Relaxed point defects in Zn2AgInTe4 (I-4)

Each is one defect in a periodic cell, named by the atoms that it adds and removes. Nearby atoms may have rearranged, and its site needn't be the most stable one. Unless it was free, the lattice is the bulk crystal's, which may come from another functional.

Ag in place of one Zn atom (Ag13In12Te48Zn23, charge -1), relaxed in r2SCAN+rVV10:
96
Lattice="-9.3997 -9.3997 -6.2353 9.3997 -9.3997 -6.2353 6.2665 -6.2665 12.4705" pbc="T T T"
Te 1.508 -17.207 -10.81
Zn 0.026 -15.647 -9.368
Te -1.572 -17.104 -7.834
Te 1.569 -14.199 -7.802
Zn 3.113 -15.673 -6.243
In 0.001 -12.515 -6.211
In 6.264 -12.535 -6.186
Zn -3.158 -9.404 -6.24
Ag 9.393 -9.403 -6.229
Te 4.57 -20.372 -4.671
Te 1.667 -17.223 -4.663
Te -4.591 -10.958 -4.656
Te -1.696 -7.856 -4.654
Te 4.585 -7.843 -4.652
Te -1.695 -14.118 -4.643
Te 4.539 -14.144 -4.647
Te 7.885 -10.992 -4.569
Te 1.697 -10.929 -4.636
Zn 3.12 -18.797 -3.134
Ag -0.009 -15.673 -3.118
Ag 6.259 -15.672 -3.136
Zn 9.361 -12.553 -3.117
Zn -3.149 -12.53 -3.13
Zn 3.123 -12.545 -3.115
Ag -6.239 -9.404 -3.085
Ag -0.011 -9.397 -3.109
Ag 6.235 -9.393 -3.082
Zn 3.142 -6.272 -3.122
Zn -3.119 -6.247 -3.121
Te 1.515 -20.213 -1.602
Te 4.724 -17.369 -1.608
Te -4.721 -13.977 -1.589
Te 1.542 -13.986 -1.588
Te 7.793 -14.002 -1.576
Te -1.558 -11.094 -1.588
Te 4.685 -11.094 -1.567
Te 10.974 -11.103 -1.604
Te -4.701 -7.693 -1.583
Te 1.543 -7.704 -1.587
Te 4.742 -4.856 -1.589
Te -1.555 -4.816 -1.575
In 3.136 -3.136 -0.05
Zn 6.253 -18.824 -0.008
In -3.138 -15.651 0.018
In 3.147 -15.679 -0.018
In 9.373 -15.689 0.003
Zn -0.015 -12.547 -0.003
Zn 6.248 -12.544 -0.001
Zn 12.518 -12.536 -0.011
In -3.126 -9.381 0.003
In 3.11 -9.399 0.015
In 9.392 -9.414 -0.022
Zn 0.004 -6.251 0.004
Zn 6.278 -6.286 -0.005
Te 4.806 -20.364 1.569
Te 1.464 -17.258 1.566
Te 7.694 -17.284 1.594
Te -1.429 -14.091 1.602
Te 4.814 -14.093 1.596
Te 11.056 -14.083 1.563
Te 1.429 -10.997 1.594
Te 7.694 -10.986 1.578
Te -1.425 -7.815 1.595
Te 4.816 -7.814 1.593
Te 1.45 -4.702 1.58
Ag 3.135 -18.817 3.111
Ag 9.407 -18.802 3.132
Zn 0.013 -15.714 3.128
Zn 6.26 -15.69 3.122
Zn 12.516 -15.611 3.126
Ag -3.124 -12.505 3.092
Ag 3.118 -12.544 3.134
Ag 9.389 -12.528 3.113
Zn -0.005 -9.417 3.137
Zn 6.26 -9.402 3.116
Ag 3.117 -6.255 3.112
Te -1.551 -17.18 4.579
Te 7.854 -14.241 4.636
Te 14.078 -14.152 4.581
Te 4.679 -10.844 4.647
Te 1.584 -7.96 4.649
Te 4.669 -17.119 4.655
Te 10.963 -17.113 4.653
Te 1.565 -14.22 4.66
Te -1.578 -10.853 4.658
Te 7.83 -7.947 4.652
Zn 9.426 -15.664 6.235
In 6.265 -12.553 6.22
In 12.518 -12.532 6.182
Zn 3.158 -9.375 6.244
Zn 9.384 -9.395 6.23
In 0 -12.527 6.287
Te 7.952 -10.969 7.803
Te 1.72 -10.915 7.821
Te 4.569 -7.822 7.838
Ag 6.248 -9.429 9.318

Zn in place of one In atom (Ag12In11Te48Zn25, charge -1), relaxed in r2SCAN+rVV10:
96
Lattice="-9.3997 -9.3997 -6.2353 9.3997 -9.3997 -6.2353 6.2665 -6.2665 12.4705" pbc="T T T"
Te 1.441 -17.248 -10.867
Zn -0.035 -15.697 -9.303
Te 1.591 -14.224 -7.82
Te -1.495 -17.193 -7.747
Zn 3.09 -21.882 -6.272
Zn -3.074 -15.719 -6.267
Zn 3.073 -15.72 -6.192
In -6.254 -12.543 -6.231
In 0.005 -12.545 -6.226
In 6.264 -12.532 -6.211
Zn -3.138 -9.405 -6.234
Zn 9.395 -9.401 -6.22
Te 1.602 -17.309 -4.729
Te 4.564 -14.134 -4.656
Te 4.579 -20.39 -4.643
Te -1.69 -14.124 -4.637
Te 7.951 -10.957 -4.639
Te -4.585 -10.938 -4.639
Te 1.701 -10.946 -4.648
Te 4.596 -7.856 -4.638
Te -1.693 -7.848 -4.646
Zn 3.1 -18.765 -3.17
Ag 0.032 -15.709 -3.152
Ag 6.264 -15.66 -3.11
Zn -3.141 -12.542 -3.12
Zn 3.145 -12.541 -3.114
Zn 9.442 -12.492 -3.066
Ag -6.299 -9.43 -3.077
Ag 0.004 -9.399 -3.115
Ag 6.301 -9.371 -3.079
Zn -3.144 -6.274 -3.103
Zn 3.15 -6.265 -3.117
Te 1.557 -20.248 -1.6
Te 4.71 -17.364 -1.6
Te -4.731 -13.965 -1.579
Te 1.543 -13.99 -1.6
Te 7.814 -13.979 -1.595
Te -1.551 -11.091 -1.59
Te 4.726 -11.094 -1.595
Te -4.731 -7.707 -1.584
Te 1.554 -7.705 -1.585
Te -1.551 -4.823 -1.579
Te 4.738 -4.836 -1.575
Te 10.904 -11.005 -1.505
In 3.126 -21.92 -0.006
Zn 6.252 -18.807 -0.006
In 3.148 -15.659 -0.009
In 9.397 -15.651 -0.001
Zn -0.001 -12.546 -0.01
Zn 6.321 -12.486 0.025
In -3.146 -9.399 -0.001
In 3.154 -9.403 -0.004
Zn 9.401 -9.4 -0.006
Zn 0.015 -6.253 0.012
Te 7.796 -10.901 1.5
Te 4.829 -20.363 1.591
Te 7.708 -17.255 1.582
Te 1.445 -17.248 1.582
Te -1.451 -14.091 1.578
Te 4.841 -14.07 1.573
Te 11.091 -14.074 1.584
Te 1.443 -10.99 1.582
Te -1.445 -7.813 1.585
Te 4.824 -7.812 1.588
Te 1.444 -4.7 1.607
Ag 3.135 -18.802 3.117
Ag 9.395 -18.802 3.126
Zn -0.005 -15.67 3.115
Zn 6.274 -15.658 3.115
Zn 12.53 -15.658 3.105
Ag -3.138 -12.538 3.116
Ag 3.135 -12.541 3.118
Ag 9.367 -12.499 3.08
Zn -0.002 -9.405 3.116
Zn 6.301 -9.444 3.059
Ag 3.141 -6.27 3.119
Te 4.688 -17.109 4.65
Te 10.956 -17.11 4.646
Te 7.868 -14.214 4.642
Te -1.586 -10.849 4.647
Te 4.691 -10.84 4.634
Te 1.581 -7.957 4.649
Te 7.843 -7.958 4.635
Te -1.585 -17.114 4.655
Te 1.577 -14.222 4.651
Te 14.117 -14.225 4.651
Zn 9.416 -15.658 6.236
In 6.267 -12.533 6.226
Zn 3.132 -9.41 6.227
Zn 9.401 -9.402 6.216
In 6.262 -6.275 6.208
In -0.019 -12.544 6.251
Te 1.686 -10.952 7.823
Te 7.961 -10.949 7.822
Te 4.573 -7.853 7.816
Ag 6.261 -9.4 9.356

One Zn vacancy (Ag12In12Te48Zn23, charge -2), relaxed in r2SCAN+rVV10:
95
Lattice="-9.3997 -9.3997 -6.2353 9.3997 -9.3997 -6.2353 6.2665 -6.2665 12.4705" pbc="T T T"
Te 1.304 -17.333 -11.016
Zn 0.085 -15.712 -9.429
Te -1.584 -17.103 -7.862
Te 1.579 -14.226 -7.83
Zn 3.128 -15.668 -6.244
In 0.005 -12.536 -6.24
Zn -3.179 -9.398 -6.228
Zn 3.171 -9.396 -6.224
In 6.317 -12.463 -6.144
Te 8.087 -10.862 -4.781
Te 1.67 -17.221 -4.662
Te -1.701 -14.122 -4.656
Te 4.567 -14.12 -4.658
Te -4.623 -10.955 -4.655
Te 4.578 -20.402 -4.637
Te 1.685 -10.946 -4.644
Te -1.705 -7.849 -4.642
Te 4.606 -7.841 -4.646
Zn 9.302 -12.488 -3.19
Ag 6.345 -9.481 -3.201
Ag -6.355 -9.313 -3.2
Zn 3.112 -18.81 -3.128
Ag -0.012 -15.666 -3.119
Ag 6.255 -15.669 -3.127
Zn 3.125 -12.55 -3.115
Zn -3.167 -12.527 -3.147
Ag -0.016 -9.405 -3.107
Zn 3.15 -6.27 -3.136
Zn -3.131 -6.235 -3.1
Te 1.536 -20.243 -1.58
Te 4.708 -17.364 -1.596
Te -4.725 -13.982 -1.587
Te 1.535 -13.977 -1.573
Te 7.802 -13.975 -1.594
Te -1.57 -11.102 -1.586
Te 4.723 -11.082 -1.613
Te 10.97 -11.091 -1.63
Te -4.739 -7.717 -1.611
Te 1.542 -7.701 -1.594
Te -1.562 -4.793 -1.576
Te 4.711 -4.828 -1.581
In 3.192 -21.986 -0.089
In 3.059 -3.08 -0.098
Zn 6.258 -18.831 -0.006
In 3.122 -15.686 0.002
In 9.384 -15.653 0.004
Zn -0.037 -12.548 0.026
Zn 6.246 -12.541 -0.008
Zn 12.509 -12.508 -0.023
In -3.157 -9.394 0.001
In 3.124 -9.408 -0.018
In 9.388 -9.404 -0.044
Zn 6.267 -6.291 -0.025
Zn -0.004 -6.239 -0.002
Te 4.81 -20.363 1.578
Te 1.432 -17.254 1.593
Te 7.701 -17.261 1.585
Te -1.449 -14.083 1.63
Te 4.808 -14.087 1.594
Te 11.08 -14.069 1.579
Te 1.435 -10.985 1.59
Te 7.698 -10.981 1.574
Te -1.444 -7.818 1.581
Te 4.812 -7.821 1.585
Te 1.444 -4.7 1.58
Ag 3.134 -18.817 3.108
Ag 9.411 -18.788 3.136
Zn 6.263 -15.678 3.127
Ag 3.115 -12.537 3.145
Ag 9.386 -12.527 3.118
Zn -0.026 -9.417 3.14
Zn 6.257 -9.402 3.12
Ag 3.112 -6.258 3.102
Zn -0.051 -15.753 3.188
Zn 12.561 -15.562 3.182
Ag -3.224 -12.607 3.203
Te 1.573 -7.953 4.648
Te 4.665 -17.11 4.659
Te 10.96 -17.11 4.657
Te 1.558 -14.212 4.658
Te 7.848 -14.227 4.659
Te -1.588 -10.874 4.653
Te 4.673 -10.835 4.66
Te 7.831 -7.945 4.658
Te -1.676 -16.978 4.772
Te 14.188 -14.352 4.774
Zn 9.387 -9.405 6.236
In -0.06 -12.59 6.333
In 6.265 -12.531 6.251
Zn 3.136 -9.365 6.263
In 6.251 -6.257 6.279
Te 1.688 -10.938 7.818
Te 7.935 -10.931 7.844
Te 4.563 -7.837 7.866
Ag 6.33 -9.323 9.437
